Relaxed structures from a DFT study of an adlayer of dmap on Ni/Si-terminated NiSi(111)

They can include metastable forms and reference structures, such as a clean host or a free molecule. Learned potentials proposed many of the starting structures, and made any amorphous part.

A slab (C30H72N6Ni42O6Si48), relaxed in rev-vdW-DF2 with the first 51 atoms held:
204
Lattice="12.2077 0 0 -3.6401 9.4845 0 0 0 30" pbc="T T F"
Si 10.925 0.632 6
Si 5.643 3.794 6
Si 0.36 6.955 6
Ni 10.224 2.833 6.214
Ni 4.942 5.995 6.214
Ni -0.341 9.156 6.214
Si 5.426 0.475 6.349
Si 0.144 3.637 6.349
Si 7.069 6.798 6.349
Si 1.746 1.488 6.425
Si 8.671 4.65 6.425
Si 3.389 7.811 6.425
Ni 3.874 2.291 6.56
Ni -1.409 5.453 6.56
Ni 5.516 8.614 6.56
Si 8.455 1.331 6.774
Si 3.172 4.492 6.774
Si -2.11 7.654 6.774
Ni 6.365 2.25 7.511
Ni 1.083 5.412 7.511
Ni 8.008 8.573 7.511
Ni -0.119 1.743 7.78
Ni 6.806 4.905 7.78
Ni 1.523 8.066 7.78
Si 9.998 2.662 8.517
Si 4.716 5.824 8.517
Si -0.567 8.985 8.517
Ni 2.372 1.702 8.731
Ni 9.297 4.863 8.731
Ni 4.015 8.025 8.731
Si 6.102 0.357 8.942
Si 4.499 2.505 8.866
Si 0.82 3.518 8.942
Si -0.783 5.667 8.866
Si 7.745 6.68 8.942
Si 6.142 8.828 8.866
Ni 8.229 1.16 9.077
Ni 2.947 4.321 9.077
Ni -2.336 7.483 9.077
Si 0.603 0.2 9.291
Si 7.528 3.361 9.291
Si 2.246 6.522 9.291
Ni 10.721 1.119 10.028
Ni 5.438 4.28 10.028
Ni 0.156 7.441 10.028
Ni 4.236 0.612 10.296
Ni -1.046 3.773 10.296
Ni 5.879 6.934 10.296
Si 2.147 1.531 11.033
Si 9.072 4.692 11.033
Si 3.789 7.854 11.033
Ni 6.715 0.57 11.234
Ni 1.439 3.733 11.232
Ni 8.367 6.894 11.22
Si 8.874 1.373 11.442
Si 5.124 2.378 11.445
Si 3.592 4.54 11.44
Si 6.766 8.698 11.449
Ni 7.279 3.113 11.457
Si -0.153 5.536 11.458
Ni 1.999 6.281 11.469
Si -1.684 7.688 11.45
Ni -3.284 9.429 11.46
Si -0.31 2.22 11.848
Si 6.614 5.387 11.842
Si 1.316 8.545 11.858
Ni 9.814 3.145 12.736
Ni 4.52 6.32 12.732
Ni -0.77 9.463 12.754
Ni 3.312 2.653 12.908
Ni -1.966 5.801 12.919
Ni 4.943 8.97 12.906
Si 0.872 0.426 13.571
Si 6.561 0.362 13.578
Ni 5.809 2.549 13.623
Si 1.292 3.524 13.581
Si 7.819 3.618 13.557
Ni 0.519 5.703 13.649
Si 8.224 6.698 13.561
Si 2.522 6.785 13.583
Ni 7.423 8.855 13.64
Si 9.608 1.19 14.031
Si 4.35 4.365 14.013
Ni -0.49 2.085 14.148
Ni 6.454 5.274 14.139
Si -0.979 7.495 14.089
Ni 1.122 8.427 14.163
Si 4.154 1.223 14.564
Si -1.12 4.348 14.595
Si 5.748 7.519 14.58
O 9.018 1.475 15.587
O 3.801 4.729 15.568
O -1.592 7.708 15.657
H 1.422 0.211 15.945
H 6.785 2.76 15.91
H 8.414 3.463 15.935
H 1.394 5.939 15.949
H 8.355 9.021 15.884
H 1.864 2.333 15.999
H 8.827 5.591 15.968
H 3.024 6.622 16.047
H 3.462 8.725 16.018
N -0.114 1.642 16.157
N 6.856 4.87 16.151
N 1.477 8.051 16.179
O 3.759 1.34 16.277
O -1.539 4.403 16.313
O 5.275 7.566 16.288
C 0.416 0.3 16.365
H 5.91 0.518 16.357
C 7.411 3.54 16.364
H 0.666 3.593 16.362
C 2.004 6.716 16.431
H 7.614 6.832 16.36
C 7.92 5.803 16.543
C 0.958 2.565 16.567
H 4.708 3.226 16.56
C 2.552 8.974 16.572
H 6.294 9.474 16.593
C 4.466 4.273 16.732
H -0.55 6.344 16.717
C 9.697 1.039 16.752
C -0.871 7.376 16.837
H 0.031 9.249 16.997
C 10.962 1.792 17.069
H 10.703 2.83 17.067
C 5.739 5.003 17.083
H 5.504 6.043 17.136
C 0.342 8.227 17.088
H 0.46 0.121 17.448
H 7.479 3.392 17.449
H 6.013 1.991 17.546
H 2.005 6.577 17.522
H 7.547 8.339 17.546
H 1.16 2.45 17.645
H 0.738 5.089 17.57
H 8.139 5.665 17.616
H 7.751 0.921 17.714
C 3.852 1.705 17.721
H 3.395 2.669 17.739
H 2.513 4.08 17.678
C 5.397 7.943 17.728
H 2.744 8.865 17.653
C -1.409 4.734 17.765
H -1.863 5.699 17.808
H 9.412 7.153 17.834
H 4.935 8.907 17.752
C 8.758 1.283 17.934
C 3.495 4.513 17.882
H 3.344 5.574 17.973
C -1.802 7.554 18.045
H 2.074 0.637 18.117
H 11.295 1.489 18.084
H 8.667 2.345 18.098
H 6.074 4.648 18.082
H 0.699 8.02 18.12
C 5.259 1.786 18.299
C 0.01 4.807 18.322
C 6.813 8.03 18.284
H -1.948 8.596 18.284
H 3.518 7.159 18.515
H 8.904 3.975 18.554
C 2.926 0.962 18.706
H 7.135 7.07 18.702
H 5.538 0.869 18.832
H 0.335 3.858 18.768
C 4.557 7.235 18.84
H 9.106 0.839 18.876
C 9.952 4.02 18.865
H 3.861 4.159 18.854
H 5.312 2.61 19.024
H -1.404 7.081 18.954
H 10.3 3.009 19.106
H 0.033 5.569 19.115
H 4.927 6.235 19.103
H 6.821 8.768 19.099
H 3.408 0.081 19.176
H 0.456 0.906 19.588
N 2.354 1.819 19.764
H 8.176 5.796 19.78
H 2.585 8.744 19.797
N 10.019 4.84 20.098
N 4.567 8.077 20.061
C 1.215 1.119 20.355
H 4.08 2.827 20.484
C 8.705 5.245 20.569
C 3.221 8.299 20.573
H 1.506 0.151 20.827
C 3.287 2.157 20.833
H -0.423 3.954 20.837
H 6.435 7.396 20.79
H 8.066 4.382 20.875
H 2.73 7.359 20.919
H 0.753 1.749 21.13
C 5.398 7.522 21.123
C -1.443 4.191 21.166
H 3.767 1.252 21.275
H 8.811 5.915 21.436
H 3.257 8.997 21.424
H 10.283 3.244 21.508
H 5.026 6.531 21.475
H 2.741 2.678 21.633
H -1.374 4.869 22.03
H 5.399 8.209 21.983

A slab (Ni42Si48), relaxed in rev-vdW-DF2 with the first 51 atoms held:
90
Lattice="12.2077 0 0 -3.6401 9.4845 0 0 0 30" pbc="T T F"
Si 10.925 0.632 6
Si 5.643 3.794 6
Si 0.36 6.955 6
Ni 10.224 2.833 6.214
Ni 4.942 5.995 6.214
Ni -0.341 9.156 6.214
Si 5.426 0.475 6.349
Si 0.144 3.637 6.349
Si 7.069 6.798 6.349
Si 1.746 1.488 6.425
Si 8.671 4.65 6.425
Si 3.389 7.811 6.425
Ni 3.874 2.291 6.56
Ni -1.409 5.453 6.56
Ni 5.516 8.614 6.56
Si 8.455 1.331 6.774
Si 3.172 4.492 6.774
Si -2.11 7.654 6.774
Ni 6.365 2.25 7.511
Ni 1.083 5.412 7.511
Ni 8.008 8.573 7.511
Ni -0.119 1.743 7.78
Ni 6.806 4.905 7.78
Ni 1.523 8.066 7.78
Si 9.998 2.662 8.517
Si 4.716 5.824 8.517
Si -0.567 8.985 8.517
Ni 2.372 1.702 8.731
Ni 9.297 4.863 8.731
Ni 4.015 8.025 8.731
Si 6.102 0.357 8.942
Si 4.499 2.505 8.866
Si 0.82 3.518 8.942
Si -0.783 5.667 8.866
Si 7.745 6.68 8.942
Si 6.142 8.828 8.866
Ni 8.229 1.16 9.077
Ni 2.947 4.321 9.077
Ni -2.336 7.483 9.077
Si 0.603 0.2 9.291
Si 7.528 3.361 9.291
Si 2.246 6.522 9.291
Ni 10.721 1.119 10.028
Ni 5.438 4.28 10.028
Ni 0.156 7.441 10.028
Ni 4.236 0.612 10.297
Ni -1.046 3.773 10.297
Ni 5.879 6.934 10.297
Si 2.147 1.531 11.033
Si 9.072 4.692 11.033
Si 3.789 7.854 11.033
Ni 6.724 0.555 11.226
Ni 1.441 3.716 11.226
Ni 8.367 6.878 11.226
Si 8.86 1.343 11.413
Si 3.578 4.505 11.414
Si -1.705 7.666 11.413
Si 5.171 2.365 11.49
Si -0.112 5.527 11.49
Si 6.813 8.688 11.49
Ni 0.381 0.004 11.573
Ni 7.306 3.166 11.572
Ni 2.023 6.327 11.573
Si -0.318 2.224 11.794
Si 6.607 5.386 11.794
Si 1.324 8.547 11.794
Ni 9.763 3.138 12.544
Ni 4.48 6.301 12.545
Ni -0.802 9.461 12.545
Ni 3.284 2.616 12.857
Ni -1.999 5.778 12.858
Ni 4.927 8.94 12.859
Si 6.553 0.295 13.632
Si 1.271 3.455 13.632
Si 8.196 6.619 13.632
Ni 5.717 2.53 13.718
Ni 0.436 5.69 13.719
Ni 7.36 8.853 13.718
Si 0.928 0.043 13.935
Si 7.852 3.205 13.935
Si 2.571 6.367 13.935
Si 9.495 1.245 14.029
Ni -0.501 1.867 13.986
Si 4.212 4.407 14.03
Ni 6.424 5.03 13.987
Si -1.07 7.568 14.029
Ni 1.141 8.19 13.987
Si 4.198 0.91 14.235
Si -1.084 4.071 14.233
Si 5.841 7.234 14.235
